Relaxed surfaces of Nb3Ni2Si (Fd-3m)

Miller indices refer to the conventional cell with roughly a = 11.1 Å. A slab's termination, or an adsorbate's site, needn't be the most stable one. Unless it was free, the lattice is the bulk crystal's, which may come from another functional.

A (111) slab (24 Nb, 16 Ni and 8 Si atoms), relaxed in PBEsol with the first 17 atoms held:
48
Lattice="7.8386 0 0 -3.9193 6.7884 0 0 0 26.2041" pbc="T T F"
Nb 1.96 0.702 11.421
Nb -0.372 4.74 11.421
Nb 4.291 4.74 11.421
Si 1.96 3.394 11.918
Nb -0.372 2.048 12.414
Nb 4.291 2.048 12.414
Nb 1.96 6.087 12.414
Ni 1.96 1.902 13.79
Ni 0.667 4.14 13.79
Ni 3.252 4.14 13.79
Nb -1.96 3.824 14.014
Nb -3.547 6.574 14.014
Nb -0.372 6.574 14.014
Ni 5.879 1.131 14.335
Si 0 2.263 15.118
Si 3.919 2.263 15.118
Si 1.96 5.657 15.118
Ni -1.96 4.178 7.471
Ni -3.24 6.396 7.471
Ni -0.679 6.396 7.471
Nb -0.464 1.995 7.758
Nb 4.383 1.995 7.758
Nb 1.96 6.193 7.758
Ni 1.96 3.394 7.97
Si 1.96 1.168 8.64
Si 0.031 4.508 8.64
Si 3.888 4.508 8.64
Ni -1.96 5.657 9.512
Nb 4.27 0.202 9.837
Nb 7.488 0.202 9.837
Nb 5.879 2.99 9.837
Ni 0.677 2.654 10.057
Ni 3.242 2.654 10.057
Ni 1.96 4.875 10.057
Ni 1.96 3.394 15.872
Nb 1.96 0.738 16.276
Nb -0.34 4.722 16.276
Nb 4.26 4.722 16.276
Ni 4.605 0.396 16.425
Ni 7.153 0.396 16.425
Ni 5.879 2.603 16.425
Nb 0.394 2.49 17.846
Nb 3.526 2.49 17.846
Nb 1.96 5.203 17.846
Si 5.879 1.131 18.375
Nb -1.96 3.993 18.545
Nb -3.401 6.489 18.545
Nb -0.518 6.489 18.545

A (111) slab (48 Nb, 32 Ni and 16 Si atoms), relaxed in PBEsol with the first 28 atoms held:
96
Lattice="7.8386 0 0 0 13.5769 0 0 0 27.5804" pbc="T T F"
Ni 1.96 5.657 11.869
Ni 5.879 12.445 11.869
Nb 0.372 0.215 12.19
Nb 3.547 0.215 12.19
Nb 1.96 2.965 12.19
Nb 4.291 7.003 12.19
Nb 7.467 7.003 12.19
Nb 5.879 9.753 12.19
Ni 4.587 2.648 12.414
Ni 7.171 2.648 12.414
Ni 5.879 4.886 12.414
Ni 0.667 9.437 12.414
Ni 3.252 9.437 12.414
Ni 1.96 11.675 12.414
Nb 5.879 0.702 13.79
Nb 0.372 4.74 13.79
Nb 3.547 4.74 13.79
Nb 1.96 7.49 13.79
Nb 4.291 11.529 13.79
Nb 7.467 11.529 13.79
Si 5.879 3.394 14.286
Si 1.96 10.183 14.286
Nb 0.372 2.048 14.783
Nb 3.547 2.048 14.783
Nb 5.879 6.087 14.783
Nb 4.291 8.836 14.783
Nb 7.467 8.836 14.783
Nb 1.96 12.875 14.783
Nb 0.493 0.119 7.588
Nb 3.427 0.119 7.588
Nb 1.96 2.449 7.818
Si 1.96 5.354 7.917
Si 5.879 12.486 7.871
Nb 5.879 1.59 8.354
Nb 4.336 4.25 8.433
Nb 7.422 4.25 8.433
Nb 0.399 11.06 8.413
Nb 3.521 11.06 8.413
Nb 1.96 8.318 8.494
Ni 0.652 6.391 9.629
Ni 3.268 6.391 9.629
Ni 5.879 10.891 9.637
Ni 4.613 13.152 9.782
Ni 7.145 13.152 9.782
Ni 1.96 4.168 9.865
Nb 1.96 12.982 9.909
Nb 0.339 2.025 9.975
Nb 3.58 2.025 9.975
Nb 5.879 6.084 9.999
Nb 4.279 8.832 9.984
Nb 7.479 8.832 9.984
Ni 5.879 3.391 10.348
Ni 1.96 10.227 10.302
Si 5.879 1.123 11.07
Si 3.93 4.526 11.078
Si 7.828 4.526 11.078
Si 1.96 7.93 11.081
Si 0.006 11.315 11.073
Si 3.913 11.315 11.073
Ni 5.879 1.877 16.144
Ni 4.578 4.152 16.131
Ni 7.18 4.152 16.131
Ni 1.96 8.71 16.153
Ni 0.674 10.918 16.154
Ni 3.246 10.918 16.154
Nb 1.96 3.859 16.392
Nb 0.379 6.594 16.383
Nb 3.541 6.594 16.383
Nb 5.879 10.581 16.379
Nb 4.286 13.344 16.39
Nb 7.472 13.344 16.39
Ni 1.96 1.138 16.727
Ni 5.879 7.92 16.719
Si 3.921 2.276 17.459
Si 7.837 2.276 17.459
Si 5.879 5.634 17.459
Si 0.037 9.055 17.582
Si 3.882 9.055 17.582
Si 1.96 12.441 17.563
Ni 5.879 3.387 18.166
Ni 1.96 10.203 18.219
Nb 1.96 7.371 18.491
Nb 4.352 11.623 18.478
Nb 7.406 11.623 18.478
Nb 5.879 0.705 18.599
Nb 0.392 4.725 18.577
Nb 3.527 4.725 18.577
Ni 5.879 9.422 18.728
Ni 0.677 0.435 18.822
Ni 3.243 0.435 18.822
Ni 4.617 7.148 18.814
Ni 7.141 7.148 18.814
Ni 1.96 2.587 18.941
Nb 4.34 2.511 20.008
Nb 7.418 2.511 20.008
Nb 5.879 5.12 19.998

A (110) slab (36 Nb, 24 Ni and 12 Si atoms), relaxed in PBEsol with the first 24 atoms held:
72
Lattice="7.8386 0 0 0 11.0855 0 0 0 25.2457" pbc="T T F"
Si 0 0 11.309
Si 3.919 0 11.309
Nb 1.96 1.912 11.309
Ni 4.587 2.299 11.309
Ni 7.171 2.299 11.309
Nb 5.879 4.683 11.309
Nb 1.96 6.402 11.309
Ni 0.667 8.786 11.309
Ni 3.252 8.786 11.309
Nb 5.879 9.174 11.309
Ni 5.879 0.472 12.602
Ni 1.96 10.614 12.602
Nb 0.372 4.157 12.897
Nb 3.547 4.157 12.897
Nb 4.291 6.928 12.897
Nb 7.467 6.928 12.897
Si 5.879 2.771 13.269
Si 1.96 8.314 13.269
Nb 0.372 1.386 13.641
Nb 3.547 1.386 13.641
Nb 4.291 9.7 13.641
Nb 7.467 9.7 13.641
Ni 5.879 5.071 13.936
Ni 1.96 6.015 13.936
Nb 5.879 0.847 7.543
Ni 4.572 3.215 7.472
Ni 7.186 3.215 7.472
Si 0 5.543 7.473
Si 3.919 5.543 7.473
Ni 0.653 7.871 7.472
Ni 3.266 7.871 7.472
Nb 1.96 10.239 7.543
Nb 1.96 3.58 7.674
Nb 5.879 7.505 7.674
Ni 5.879 5.013 8.647
Ni 1.96 6.073 8.647
Nb 0.403 1.345 8.939
Nb 3.516 1.345 8.939
Nb 4.323 9.741 8.939
Nb 7.435 9.741 8.939
Si 5.879 2.761 9.367
Si 1.96 8.325 9.367
Nb 0.399 4.184 9.792
Nb 3.52 4.184 9.792
Nb 4.318 6.902 9.792
Nb 7.44 6.902 9.792
Ni 5.879 0.496 10.057
Ni 1.96 10.59 10.057
Nb 5.879 0.828 15.207
Ni 4.615 3.253 15.225
Ni 7.143 3.253 15.225
Si 0 5.543 15.223
Si 3.919 5.543 15.223
Ni 0.695 7.832 15.225
Ni 3.224 7.832 15.225
Nb 1.96 10.257 15.207
Nb 1.96 3.594 15.294
Nb 5.879 7.492 15.294
Ni 5.879 5.044 16.663
Ni 1.96 6.042 16.663
Nb 0.439 1.498 16.8
Nb 3.48 1.498 16.8
Nb 4.358 9.588 16.8
Nb 7.4 9.588 16.8
Si 5.879 2.771 17.229
Si 1.96 8.315 17.229
Nb 0.365 4.167 17.475
Nb 3.555 4.167 17.475
Nb 4.284 6.919 17.475
Nb 7.474 6.919 17.475
Ni 5.879 0.437 17.578
Ni 1.96 10.648 17.578

A (311) slab (48 Nb, 32 Ni and 16 Si atoms), relaxed in PBEsol with the first 35 atoms held:
96
Lattice="7.8386 0 0 -3.9193 12.9989 0 0 0 27.5149" pbc="T T F"
Nb 0.372 0.845 11.251
Nb 3.547 0.845 11.251
Nb 1.96 7.457 11.885
Ni 5.879 4.513 11.969
Nb -0.372 9.117 12.086
Nb 4.291 9.117 12.086
Ni 0.667 11.616 12.254
Ni 3.252 11.616 12.254
Nb -1.96 11.451 12.605
Si 5.879 0.591 12.663
Nb 1.96 2.73 12.721
Ni -0.667 2.565 13.071
Ni 4.587 2.565 13.071
Nb 0.372 5.063 13.239
Nb 3.547 5.063 13.239
Nb -1.96 6.724 13.44
Ni 1.96 9.668 13.356
Nb 0.372 0.337 14.075
Nb 3.547 0.337 14.075
Ni -1.96 9.265 14.21
Si 5.879 4.136 14.334
Si 0 10.635 14.334
Si 3.919 10.635 14.334
Ni 1.96 12.006 14.458
Nb 0.372 7.935 14.593
Nb 3.547 7.935 14.593
Nb 5.879 1.548 15.228
Ni -1.96 11.603 15.312
Nb 0.372 3.209 15.429
Nb 3.547 3.209 15.429
Ni -0.667 5.707 15.596
Ni 4.587 5.707 15.596
Nb 1.96 5.542 15.947
Si -1.96 7.681 16.005
Nb 1.96 9.82 16.063
Ni 1.96 8.104 7.587
Si 0.015 9.441 7.687
Si 3.904 9.441 7.687
Ni -1.96 10.772 7.779
Si 1.96 2.821 7.857
Nb 0.341 12.242 7.886
Nb 3.578 12.242 7.886
Nb -0.332 6.75 7.99
Nb 4.251 6.75 7.99
Ni 1.96 10.375 8.582
Nb -0.444 2.076 8.711
Nb 4.364 2.076 8.711
Ni 0.667 4.532 8.812
Ni 3.253 4.532 8.812
Nb 1.96 0.309 8.963
Nb -1.96 8.464 9.242
Nb 5.879 4.417 9.26
Si 1.96 6.483 9.263
Ni 0.683 8.466 9.762
Ni 3.236 8.466 9.762
Nb -0.428 10.869 9.965
Nb 4.347 10.869 9.965
Nb 1.96 12.671 10.045
Ni 1.96 2.667 10.115
Nb -0.365 6.246 10.722
Nb 4.285 6.246 10.722
Ni 5.879 2.185 10.869
Si -0.017 3.546 10.965
Si 3.936 3.546 10.965
Si 1.96 10.064 10.99
Ni 1.96 4.925 11.09
Ni -0.673 9.672 16.44
Ni 4.592 9.672 16.44
Nb 0.365 12.225 16.553
Nb 3.554 12.225 16.553
Ni 5.879 3.713 16.718
Nb 1.96 0.877 16.799
Nb 0.389 7.45 17.402
Nb 3.53 7.45 17.402
Ni 1.96 3.395 17.556
Si -1.96 11.248 17.64
Si -0.006 4.75 17.665
Si 3.925 4.75 17.665
Ni 5.879 6.07 17.702
Nb -0.385 1.99 18.008
Nb 4.304 1.99 18.008
Nb -1.96 8.566 18.666
Nb 0.4 10.311 18.729
Nb 3.519 10.311 18.729
Nb 1.96 12.714 18.652
Ni 1.96 5.7 18.805
Ni -3.181 12.794 18.984
Ni -0.739 12.794 18.984
Si 1.96 1.829 19.384
Nb 5.879 3.979 19.398
Nb 1.96 8.26 19.451
Ni 0.65 3.795 19.666
Ni 3.269 3.795 19.666
Nb -0.448 6.298 19.787
Nb 4.368 6.298 19.787
Ni -1.96 10.783 19.866

A (100) slab (24 Nb, 16 Ni and 8 Si atoms), relaxed in PBEsol with the first 21 atoms held:
48
Lattice="7.8386 0 0 0 7.8386 0 0 0 25.478" pbc="T T F"
Nb 4.291 2.332 10.688
Nb 7.467 2.332 10.688
Nb 4.291 5.507 10.688
Nb 7.467 5.507 10.688
Nb 5.879 0 11.214
Ni 0.667 0 11.601
Ni 3.252 0 11.601
Si 1.96 1.96 12.073
Si 1.96 5.879 12.073
Ni 0.667 3.919 12.545
Ni 3.252 3.919 12.545
Nb 5.879 3.919 12.933
Nb 4.291 1.588 13.459
Nb 7.467 1.588 13.459
Nb 4.291 6.251 13.459
Nb 7.467 6.251 13.459
Nb 1.96 0 13.985
Ni 1.96 2.627 14.373
Ni 1.96 5.212 14.373
Si 0 3.919 14.845
Si 3.919 3.919 14.845
Nb 1.96 0 7.461
Nb 0.547 2.37 8.025
Nb 3.372 2.37 8.025
Nb 0.547 5.468 8.025
Nb 3.372 5.468 8.025
Ni 5.879 1.289 8.767
Ni 5.879 6.55 8.767
Nb 5.879 3.919 8.924
Si 3.934 0 9.218
Si 7.824 0 9.218
Ni 1.96 1.239 9.867
Ni 1.96 6.599 9.867
Nb 1.96 3.919 10.081
Ni 5.879 2.634 15.287
Ni 5.879 5.204 15.287
Nb 5.879 0 15.573
Nb 0.451 1.591 16.252
Nb 3.468 1.591 16.252
Nb 0.451 6.247 16.252
Nb 3.468 6.247 16.252
Nb 1.96 3.919 16.749
Ni 4.583 3.919 17.093
Ni 7.175 3.919 17.093
Si 5.879 2.055 17.534
Si 5.879 5.783 17.534
Ni 4.683 0 17.789
Ni 7.075 0 17.789

A (331) slab (60 Nb, 40 Ni and 20 Si atoms), relaxed in PBEsol with the first 41 atoms held:
120
Lattice="7.8386 0 0 3.9193 17.0839 0 0 0 27.7401" pbc="T T F"
Nb 9.798 16.122 11.765
Nb 3.547 5.31 11.918
Nb 8.211 5.31 11.918
Ni 4.587 15.745 11.854
Ni 7.171 15.745 11.854
Nb 5.879 13.425 12.401
Ni 5.879 1.655 12.476
Ni 1.96 7.356 12.504
Si 5.879 4.046 12.598
Ni 1.96 0.736 12.693
Ni 5.879 6.437 12.721
Nb 9.798 11.752 12.796
Nb 3.547 2.783 13.279
Nb 8.211 2.783 13.279
Ni 3.252 9.431 13.343
Ni 8.506 9.431 13.343
Nb 5.879 9.054 13.431
Nb 3.547 14.301 13.826
Nb 8.211 14.301 13.826
Nb 4.291 0.085 13.914
Nb 7.467 0.085 13.914
Si 3.919 7.193 13.87
Si 7.839 7.193 13.87
Si 5.879 15.735 13.87
Nb 1.96 5.332 14.309
Ni 4.587 4.955 14.398
Ni 7.171 4.955 14.398
Nb 4.291 11.604 14.462
Nb 7.467 11.604 14.462
Nb 5.879 2.635 14.944
Ni 1.96 7.949 15.02
Ni 5.879 13.65 15.047
Si 9.798 10.34 15.142
Ni 5.879 7.03 15.236
Nb 1.96 0.962 15.339
Ni 9.798 12.731 15.264
Nb 4.291 9.077 15.822
Nb 7.467 9.077 15.822
Ni 4.587 15.725 15.886
Ni 7.171 15.725 15.886
Nb 9.798 15.348 15.975
Ni 5.879 5.094 7.704
Ni 1.96 6.046 7.687
Nb 5.879 16.2 7.874
Ni 4.553 13.957 8.327
Ni 7.205 13.957 8.327
Nb 9.798 13.669 8.61
Nb 0.407 1.644 8.749
Nb 3.512 1.644 8.749
Si 5.879 3.069 8.715
Nb 3.505 4.419 8.811
Nb 8.253 4.419 8.811
Nb 4.45 7.094 8.776
Nb 7.308 7.094 8.776
Si 3.903 11.698 8.824
Si 7.855 11.698 8.824
Ni 3.242 9.419 9.298
Ni 8.516 9.419 9.298
Nb 5.879 9.887 9.316
Nb 8.217 16.114 9.384
Nb 11.38 16.114 9.384
Ni 5.879 1.053 9.84
Nb 1.96 7.088 9.894
Ni 5.879 12.5 9.86
Ni 9.798 11.468 10.128
Si 5.879 14.857 10.088
Ni 1.96 0.171 10.235
Nb 5.879 5.415 10.319
Nb 1.96 2.865 10.839
Ni 4.606 3.098 10.778
Ni 7.152 3.098 10.778
Nb 3.536 13.547 10.808
Nb 8.222 13.547 10.808
Si 3.913 0.912 11.319
Si 7.845 0.912 11.319
Nb 4.351 8.052 11.294
Nb 7.407 8.052 11.294
Si 9.798 9.44 11.322
Nb 4.313 10.904 11.375
Nb 7.445 10.904 11.375
Nb 3.55 3.497 16.349
Nb 8.208 3.497 16.349
Si 3.931 13.467 16.418
Si 7.827 13.467 16.418
Si 5.879 5.004 16.464
Nb 3.479 6.342 16.484
Nb 8.279 6.342 16.484
Nb 4.302 0.833 16.912
Nb 7.456 0.833 16.912
Nb 5.879 11.441 16.922
Ni 3.23 11.286 16.974
Ni 8.528 11.286 16.974
Nb 9.798 8.975 17.461
Ni 5.879 14.192 17.516
Ni 5.879 2.901 17.592
Si 5.879 16.614 17.648
Nb 5.879 7.775 17.733
Ni 1.96 1.899 17.854
Ni 9.798 13.342 17.9
Nb 1.96 4.533 18.381
Nb 3.545 15.358 18.351
Nb 8.213 15.358 18.351
Ni 4.604 4.885 18.511
Ni 7.154 4.885 18.511
Si 3.929 2.663 18.896
Si 7.829 2.663 18.896
Nb 3.512 7.228 19.023
Nb 8.246 7.228 19.023
Nb 4.358 10.044 19.012
Nb 7.4 10.044 19.012
Nb 4.305 12.769 18.997
Nb 7.452 12.769 18.997
Nb 5.879 0.696 19.107
Si 9.798 11.333 19.051
Ni 0.637 0.441 19.408
Ni 3.282 0.441 19.408
Si 5.879 6.144 19.918
Ni 9.798 9.187 19.939
Nb 5.879 15.304 19.871
Ni 5.879 8.402 20.196

A (211) slab (60 Nb, 40 Ni and 20 Si atoms), relaxed in PBEsol with the first 46 atoms held:
120
Lattice="7.8386 0 0 0 19.2006 0 0 0 26.0941" pbc="T T F"
Nb 4.291 4.304 10.999
Nb 7.467 4.304 10.999
Nb 4.291 18.704 10.999
Nb 7.467 18.704 10.999
Ni 1.96 17.328 11.145
Ni 4.587 10.928 11.17
Ni 7.171 10.928 11.17
Nb 1.96 5.904 11.486
Nb 1.96 10.704 11.486
Si 1.96 3.2 11.916
Ni 5.879 8.818 11.916
Si 5.879 12.8 11.916
Ni 5.879 16.783 11.916
Nb 1.96 0.496 12.345
Nb 1.96 14.897 12.345
Ni 1.96 8.273 12.686
Ni 4.587 14.673 12.662
Ni 7.171 14.673 12.662
Nb 4.291 2.096 12.832
Nb 7.467 2.096 12.832
Nb 4.291 6.896 12.832
Nb 7.467 6.896 12.832
Si 0 9.6 13.047
Si 3.919 9.6 13.047
Nb 0.372 12.304 13.262
Nb 3.547 12.304 13.262
Nb 0.372 17.104 13.262
Nb 3.547 17.104 13.262
Ni 0.667 4.528 13.432
Ni 3.252 4.528 13.432
Ni 5.879 10.928 13.408
Nb 5.879 4.304 13.749
Nb 5.879 18.704 13.749
Ni 1.96 2.417 14.178
Si 1.96 6.4 14.178
Ni 1.96 10.383 14.178
Si 5.879 16.001 14.178
Nb 5.879 8.496 14.608
Nb 5.879 13.297 14.608
Ni 5.879 1.873 14.949
Ni 0.667 8.273 14.925
Ni 3.252 8.273 14.925
Nb 0.372 0.496 15.095
Nb 3.547 0.496 15.095
Nb 0.372 14.897 15.095
Nb 3.547 14.897 15.095
Ni 5.879 10.381 7.616
Si 5.879 6.414 7.721
Ni 1.96 1.855 8.247
Ni 4.641 8.284 8.199
Ni 7.117 8.284 8.199
Nb 1.96 12.836 8.436
Nb 4.33 14.873 8.421
Nb 7.428 14.873 8.421
Nb 4.347 0.446 8.485
Nb 7.411 0.446 8.485
Si 0.028 3.145 8.548
Si 3.891 3.145 8.548
Nb 1.96 8.207 8.516
Ni 5.879 4.342 8.655
Nb 0.37 5.909 8.843
Nb 3.549 5.909 8.843
Nb 0.419 10.675 8.789
Nb 3.5 10.675 8.789
Ni 0.655 17.282 8.92
Ni 3.264 17.282 8.92
Nb 5.879 12.374 9.164
Nb 5.879 17.039 9.201
Ni 1.96 3.99 9.532
Ni 1.96 15.26 9.506
Si 1.96 19.181 9.579
Si 5.879 9.556 9.723
Nb 5.879 2.054 10.042
Ni 0.685 1.874 10.443
Ni 3.234 1.874 10.443
Nb 5.879 6.598 10.424
Ni 5.879 14.669 10.496
Nb 0.36 8.441 10.618
Nb 3.559 8.441 10.618
Nb 0.383 13.271 10.584
Nb 3.537 13.271 10.584
Si 0.004 15.975 10.785
Si 3.916 15.975 10.785
Si 0.016 3.206 15.333
Si 3.903 3.206 15.333
Nb 4.301 5.932 15.52
Nb 7.457 5.932 15.52
Nb 4.267 10.787 15.468
Nb 7.491 10.787 15.468
Ni 1.96 4.533 15.627
Ni 4.607 17.324 15.652
Ni 7.151 17.324 15.652
Nb 1.96 12.323 16.082
Nb 1.96 17.12 16.059
Ni 5.879 3.934 16.318
Si 1.96 9.567 16.372
Si 5.879 0.024 16.514
Ni 5.879 15.187 16.542
Nb 1.96 2.154 16.912
Nb 1.96 6.848 16.919
Nb 4.235 13.308 17.208
Nb 7.523 13.308 17.208
Ni 4.585 1.901 17.27
Ni 7.173 1.901 17.27
Nb 4.366 8.463 17.305
Nb 7.392 8.463 17.305
Ni 1.96 14.736 17.285
Nb 5.879 10.938 17.548
Si 3.934 16.049 17.553
Si 7.824 16.049 17.553
Nb 0.421 18.746 17.602
Nb 3.498 18.746 17.602
Nb 0.389 4.381 17.733
Nb 3.53 4.381 17.733
Nb 5.879 6.136 17.778
Ni 5.879 17.326 17.836
Ni 0.725 10.865 17.905
Ni 3.194 10.865 17.905
Si 5.879 3.405 18.521
Ni 1.96 8.791 18.499

A (210) slab (60 Nb, 40 Ni and 20 Si atoms), relaxed in PBEsol with the first 44 atoms held:
120
Lattice="11.0855 0 0 -5.5427 12.394 0 0 0 27.2009" pbc="T T F"
Nb -1.386 9.766 11.357
Ni 2.299 1.873 11.53
Nb 1.386 9.06 11.592
Si 0 1.239 11.741
Si -2.771 7.436 11.741
Nb 4.157 5.813 11.89
Ni 8.786 0.606 11.952
Nb 6.928 5.107 12.126
Ni 0.472 3.507 12.348
Ni 6.015 7.647 12.374
Nb -3.631 11.774 12.361
Nb 0.859 11.774 12.361
Nb 1.386 6.048 12.596
Nb -1.386 5.342 12.832
Ni 3.243 10.548 12.77
Si 2.771 3.718 12.981
Si 5.543 9.915 12.981
Nb 6.928 2.094 13.13
Ni -3.243 9.282 13.192
Nb 4.157 1.388 13.365
Ni 5.071 3.929 13.614
Nb -0.859 8.056 13.6
Nb 3.631 8.056 13.6
Ni 5.071 12.183 13.587
Nb 9.7 2.33 13.836
Ni 7.842 6.83 14.009
Nb 1.386 1.624 14.071
Si 8.314 0 14.22
Si 5.543 6.197 14.22
Ni 3.243 5.564 14.431
Nb -1.386 10.77 14.369
Nb 1.386 10.064 14.604
Nb 0.859 4.338 14.84
Nb 7.455 4.338 14.84
Ni 6.015 8.465 14.826
Ni 6.015 0.211 14.853
Nb -4.157 11.006 15.075
Ni 3.243 3.112 15.248
Nb 4.157 10.3 15.311
Si 5.543 2.479 15.46
Si -2.771 8.676 15.46
Nb 1.386 7.052 15.609
Ni 7.842 1.846 15.671
Nb -1.386 6.346 15.844
Ni 6.032 5.841 7.647
Nb 7.424 1.846 7.817
Ni 3.292 0.532 8
Si -2.747 6.186 8.104
Si -0.021 12.386 8.082
Nb 1.337 4.598 8.258
Nb 3.914 7.518 8.297
Nb 6.316 8.54 8.251
Ni 2.274 11.792 8.312
Nb -1.39 3.912 8.448
Ni 5.006 2.288 8.63
Nb 4.632 10.689 8.647
Ni -0.465 6.416 8.657
Nb 4.049 4.717 8.844
Nb -2.009 10.537 8.864
Ni 2.284 9.393 8.995
Si 2.698 2.463 9.197
Nb 7.014 4.022 9.182
Si 0.019 8.635 9.243
Nb 9.656 0.935 9.429
Ni -2.319 8.038 9.4
Nb 1.312 0.127 9.596
Ni 0.471 2.659 9.791
Ni 0.473 10.908 9.819
Nb 1.944 6.838 9.898
Nb 6.331 6.685 9.988
Nb 6.827 1.068 10.226
Ni -2.277 5.62 10.336
Nb 4.092 0.37 10.419
Si -0.012 4.969 10.502
Si 2.773 11.144 10.524
Nb -4.154 9.587 10.626
Ni 2.259 4.314 10.719
Nb 4.236 8.821 10.761
Nb 4.662 3.15 11.078
Nb 9.151 3.094 11.097
Ni -0.487 7.242 11.114
Ni 5.056 11.384 11.133
Nb 3.585 0.615 16.098
Nb 10.269 0.581 16.084
Ni 5.041 4.728 16.063
Ni -0.491 8.883 16.098
Nb 4.231 7.305 16.432
Ni 2.298 11.774 16.47
Nb 6.926 6.57 16.577
Nb -1.347 3.346 16.709
Si 2.785 4.973 16.689
Si 0.004 11.163 16.711
Ni -2.256 10.521 16.872
Nb 1.392 2.631 17.121
Ni 6.043 1.022 17.212
Nb 6.362 9.488 17.202
Nb 1.919 9.281 17.331
Ni 0.502 5.239 17.408
Nb 6.89 3.654 17.559
Ni -2.322 8.09 17.841
Si 8.288 1.239 17.94
Nb 4.14 2.757 17.862
Si -0.01 7.476 17.966
Nb -3.878 12.303 18.021
Ni 2.307 6.733 18.207
Nb 4.186 11.374 18.235
Nb -1.985 5.497 18.337
Ni -0.485 1.463 18.502
Nb 4.704 5.491 18.537
Ni -0.455 9.71 18.543
Nb -1.193 12.261 18.838
Ni 2.258 4.29 18.857
Nb 3.913 8.697 18.864
Nb 6.309 7.68 18.961
Nb 1.385 11.591 18.995
Si -0.06 3.703 19.067
Si -2.711 10.036 19.083
Ni 8.789 3.08 19.252
Nb 6.33 2.008 19.519
Ni 6.119 10.406 19.528
